Relaxed surfaces of TaN4Si2Zn (P-6m2)

Miller indices refer to the conventional cell with roughly a = 3.0 Å, c = 12.0 Å. A slab's termination, or an adsorbate's site, needn't be the most stable one. Unless it was free, the lattice is the bulk crystal's, which may come from another functional.

A (0001) slab (8 N, 4 Si, 2 Ta and 2 Zn atoms), relaxed in r2SCAN with the first 6 atoms held:
16
Lattice="2.9326 0 0 0 5.0761 0 0 0 24.6056" pbc="T T F"
Ta 1.466 2.535 10.967
Ta 0 5.073 10.967
N 0 1.692 12.239
N 1.466 4.23 12.239
Si 0 1.693 13.938
Si 1.466 4.231 13.938
N 1.466 0.843 7.491
N 0 3.381 7.491
Si 0 1.689 7.975
Si 1.466 4.227 7.975
N 0 1.69 9.713
N 1.466 4.229 9.713
N 1.466 0.847 14.506
N 0 3.385 14.506
Zn 1.466 0.847 16.964
Zn 0 3.385 16.964

A (11-21) slab (32 N, 16 Si, 8 Ta and 8 Zn atoms), relaxed in r2SCAN with the first 25 atoms held:
64
Lattice="5.0761 0 0 -2.5381 12.4638 0 0 0 26.2346" pbc="T T F"
N 4.23 0.4 10.926
Si 4.231 2.088 11.125
N 0.847 2.63 11.19
Zn 0.847 5.283 11.504
N 0.847 7.936 11.818
Si -0.846 8.479 11.883
N -0.846 10.166 12.083
Ta 2.535 11.429 12.232
N 1.692 0.228 12.382
Si 1.693 1.915 12.582
N 3.385 2.458 12.646
Zn 3.385 5.111 12.96
N 3.385 7.764 13.274
Si 1.693 8.306 13.339
N 1.692 9.994 13.539
Ta -0.003 11.256 13.688
N 4.23 0.055 13.838
Si 4.231 1.743 14.038
N 0.847 2.285 14.102
Zn 0.847 4.938 14.416
N 0.847 7.591 14.731
Si -0.846 8.134 14.795
N -0.846 9.821 14.995
Ta 2.535 11.084 15.144
N -0.846 12.347 15.294
N 1.507 10.536 7.453
N 3.322 8.239 7.584
N 4.061 0.867 7.72
Si 1.87 8.95 7.775
Ta 0.182 11.89 7.823
Si 4.368 2.31 8.428
N 0.739 3.146 8.456
Si -0.875 8.763 8.899
N 0.81 8.269 8.975
N -0.932 10.524 9.009
Zn 0.363 4.978 9.187
Ta 2.464 11.779 9.209
N 1.599 0.586 9.261
Si 1.664 2.272 9.627
N 3.343 2.756 9.755
N 3.373 8.091 10.407
Zn 3.329 5.745 10.488
Si 1.677 8.655 10.453
N 1.67 10.367 10.586
Ta -0.039 11.618 10.694
Si 1.701 1.575 15.443
N 3.39 2.076 15.522
Zn 3.372 5.098 15.513
N 3.343 7.396 16.136
Si 1.661 7.942 16.281
N 1.633 9.63 16.62
Ta -0.043 10.891 16.681
N 0.814 1.919 16.937
Zn 0.71 5.081 16.911
N 1.627 12.135 16.925
Si 4.222 1.389 16.95
N 0.78 7.06 17.454
Si -0.706 7.802 17.505
Zn 3.225 3.967 17.656
Si 1.848 1.221 18.129
N -1.004 9.287 18.144
Ta 2.758 10.734 18.057
N 3.3 2.036 18.258
N -0.984 12.108 18.488

A (10-13) slab (24 N, 12 Si, 6 Ta and 6 Zn atoms, net moment 1.4 μB), relaxed in r2SCAN with the first 24 atoms held:
48
Lattice="2.9326 0 0 -1.4663 14.5318 0 0 0 29.8286" pbc="T T F"
N 0 10.089 11.774
Zn 1.466 13.694 12.535
N 0 5.123 12.841
Si 1.466 10.067 12.78
Ta 1.466 6.648 12.892
N 1.466 2.768 13.297
Si 0 3.676 13.732
N 1.466 8.619 13.67
N 1.466 11.418 13.935
Zn 1.466 0.492 14.697
Si 0 11.396 14.942
N 1.466 6.453 15.003
Ta 0 7.977 15.054
N 0 4.097 15.459
N 0 9.949 15.832
Si 1.466 5.006 15.893
N 0 12.748 16.097
Zn 0 1.822 16.859
Si 1.466 12.726 17.104
N 0 7.783 17.164
Ta 1.466 9.307 17.216
N 1.466 5.427 17.621
N 1.466 11.279 17.994
Si 0 6.336 18.055
N 0 7.415 7.724
Si 1.466 7.218 8.449
Zn 1.466 10.852 9.225
N 1.466 5.81 9.546
N 1.466 8.801 9.732
Ta 0 4.896 10.588
Si 0 8.655 10.65
N 1.466 3.47 10.722
Zn 0 12.339 10.824
N 0 1.089 11.613
N 0 7.223 11.557
Si 1.466 1.99 11.663
N 1.466 14.006 18.244
Zn 1.466 2.107 18.899
Si 0 14.242 19.246
N 1.466 9.184 19.347
Ta 0 10.707 19.43
N 0 6.808 19.744
Si 1.466 7.67 20.185
N 0 12.896 20.397
Ta 1.466 12.002 21.526
N 0 10.57 21.775
N 1.466 8.12 21.871
Si 0 8.93 22.411

A (10-13) slab (40 N, 20 Si, 10 Ta and 10 Zn atoms, net moment 0.2 μB), relaxed in r2SCAN with the first 24 atoms held:
80
Lattice="2.9326 0 0 -1.4663 14.5318 0 0 0 38.4757" pbc="T T F"
N 0 12.748 16.097
Zn 0 1.822 16.859
Si 1.466 12.726 17.104
N 0 7.783 17.164
Ta 1.466 9.307 17.216
N 1.466 5.427 17.621
N 1.466 11.279 17.994
Si 0 6.336 18.055
N 1.466 14.078 18.259
Zn 1.466 3.152 19.021
N 1.466 9.113 19.326
Si 0 14.056 19.265
Ta 0 10.637 19.377
N 0 6.757 19.783
Si 1.466 7.666 20.217
N 0 12.609 20.155
N 1.466 0.876 20.421
Zn 0 4.482 21.182
Si 0 0.854 21.427
N 0 10.443 21.488
Ta 1.466 11.967 21.539
N 1.466 8.087 21.944
N 1.466 13.939 22.317
Si 0 8.995 22.379
N 0 7.863 7.667
Si 1.466 7.488 8.358
Zn 1.466 10.438 8.608
N 1.466 5.959 9.272
Zn 0 12.338 9.501
N 1.466 8.81 9.786
Ta 0 5.163 10.399
Zn 1.466 14.169 10.532
N 1.466 3.72 10.634
Si 0 8.706 10.703
N 0 1.361 11.342
N 0 7.155 11.444
Si 1.466 2.255 11.506
N 0 10.076 11.838
N 0 5.098 12.705
Ta 1.466 6.604 12.846
Si 1.466 10.083 12.807
N 1.466 2.775 13.344
N 1.466 8.566 13.625
Si 0 3.707 13.686
N 1.466 11.404 13.963
Zn 1.466 1.298 14.917
N 1.466 6.437 14.949
Si 0 11.411 14.943
Ta 0 7.976 15.045
N 0 4.139 15.422
N 0 9.939 15.829
Si 1.466 5.017 15.884
N 0 2.183 22.587
Zn 1.466 5.725 23.131
Si 1.466 2.154 23.587
N 1.466 11.777 23.66
Ta 0 13.308 23.729
N 0 9.406 24.11
N 1.466 0.732 24.521
Si 1.466 10.332 24.568
N 1.466 3.482 24.73
Zn 0 7.067 24.949
Si 0 3.489 25.728
N 0 13.135 25.841
Ta 0 0.142 25.957
N 1.466 10.771 26.273
N 0 2.099 26.726
Si 0 11.665 26.725
N 0 4.793 26.835
Zn 1.466 7.362 27.094
Si 1.466 5.058 27.83
N 0 0.005 28.063
Ta 1.466 1.538 28.148
N 0 12.144 28.418
Si 1.466 13.011 28.877
N 1.466 3.751 29.038
Ta 0 2.867 30.198
N 1.466 1.432 30.48
N 1.466 13.484 30.558
Si 0 14.306 31.097

A (10-12) slab (40 N, 20 Si, 10 Ta and 10 Zn atoms, net moment 0.2 μB), relaxed in r2SCAN with the first 30 atoms held:
80
Lattice="5.8624 0 0 0.0028 13.3787 0 0 0 27.5429" pbc="T T F"
Zn 2.928 3.155 11.71
Zn 5.859 3.155 11.71
Si 1.463 6.453 12.148
Si 4.394 6.453 12.148
Si 2.93 12.914 12.055
Si 5.861 12.914 12.055
Ta 2.925 9.524 12.491
Ta 5.856 9.524 12.491
N 2.928 5.626 12.724
N 5.859 5.626 12.724
N 1.462 8.025 12.793
N 4.394 8.025 12.793
N 1.464 13.098 13.045
N 4.395 13.098 13.045
N 1.462 10.378 13.759
N 4.394 10.378 13.759
Zn 1.461 2.191 14.059
Zn 4.392 2.191 14.059
Si 1.463 11.95 14.404
Si 4.394 11.95 14.404
Si 2.927 5.489 14.498
Si 5.858 5.489 14.498
Ta 1.458 8.56 14.84
Ta 4.389 8.56 14.84
N 1.461 4.663 15.074
N 4.392 4.663 15.074
N 2.927 7.061 15.143
N 5.858 7.061 15.143
N 2.928 12.134 15.394
N 5.859 12.134 15.394
Si 1.462 8.303 7.413
Si 4.393 8.306 7.405
N 1.462 10.024 7.775
N 4.394 10.033 7.761
Ta 2.923 11.487 7.798
Ta 5.862 11.486 7.8
N 2.928 7.586 8.087
N 5.858 7.586 8.087
N 1.462 12.56 8.769
N 4.394 12.564 8.754
Zn 1.46 3.106 9.632
Zn 4.396 3.105 9.633
Si 1.461 0.687 9.701
Si 4.392 0.687 9.696
Si 2.927 7.425 9.823
Si 5.858 7.425 9.823
Ta 1.46 10.536 10.057
Ta 4.39 10.534 10.065
N 1.462 6.637 10.404
N 4.393 6.636 10.404
N 2.925 9.05 10.403
N 5.857 9.049 10.405
N 2.928 0.621 10.724
N 5.857 0.621 10.723
N 2.925 11.346 11.357
N 5.857 11.346 11.358
N 2.925 9.315 16.152
N 5.857 9.315 16.152
Si 2.927 10.944 16.712
Si 5.858 10.944 16.712
Si 1.461 4.449 16.887
Si 4.392 4.449 16.887
N 2.926 3.591 17.243
N 5.857 3.592 17.243
N 1.46 6.044 17.511
N 4.392 6.043 17.511
Ta 2.926 7.493 17.498
Ta 5.857 7.493 17.498
N 1.461 11.253 17.603
N 4.392 11.252 17.603
Zn 5.857 1.785 17.75
Zn 2.926 1.785 17.75
Zn 1.462 13.162 18.126
Zn 4.393 13.163 18.126
N 1.46 8.472 18.468
N 4.392 8.472 18.468
Si 1.461 10.079 19.251
Si 4.392 10.079 19.25
N 2.927 10.506 19.869
N 5.858 10.507 19.869

A (10-11) slab (24 N, 12 Si, 6 Ta and 6 Zn atoms, net moment 1.5 μB), relaxed in r2SCAN with the first 19 atoms held:
48
Lattice="2.9326 0 0 -1.4663 12.6348 0 0 0 29.4769" pbc="T T F"
Si 1.466 4.78 12.082
N 1.466 3.115 12.423
N 1.466 10.889 12.556
N 1.466 0.624 12.934
Zn 1.466 8.272 13.093
Si 0 11.594 13.275
Ta 0 2.039 13.503
N 1.466 5.655 13.63
Si 0 5.29 14.568
N 0 3.625 14.909
N 0 11.399 15.043
N 0 1.134 15.42
Zn 0 8.782 15.579
Si 1.466 12.104 15.761
Ta 1.466 2.549 15.99
N 0 6.165 16.116
Si 1.466 5.799 17.054
N 1.466 4.135 17.395
N 1.466 11.909 17.529
N 1.466 1.199 7.835
N 0 11.156 7.785
Ta 0 0.025 8.16
N 1.466 8.693 8.357
Si 0 9.657 8.49
Zn 1.466 6.862 8.636
N 1.466 5.019 8.868
Si 0 4.427 9.591
N 0 2.751 9.969
N 0 0.003 10.252
N 0 10.13 10.303
Ta 1.466 1.597 10.764
Si 1.466 10.993 10.804
N 0 5.183 11.234
Zn 0 8.197 11.173
Zn 1.466 9.295 17.712
N 1.466 1.676 17.946
Si 1.466 0.003 18.226
Ta 0 3.075 18.555
N 1.466 6.626 18.594
Si 0 6.352 19.548
Zn 0 10.134 19.692
N 0 12.297 19.942
N 0 4.734 20.147
N 0 2.068 20.644
N 0 7.527 20.826
Si 0 0.287 20.913
Ta 1.466 3.49 20.956
Si 1.466 8.459 21.283
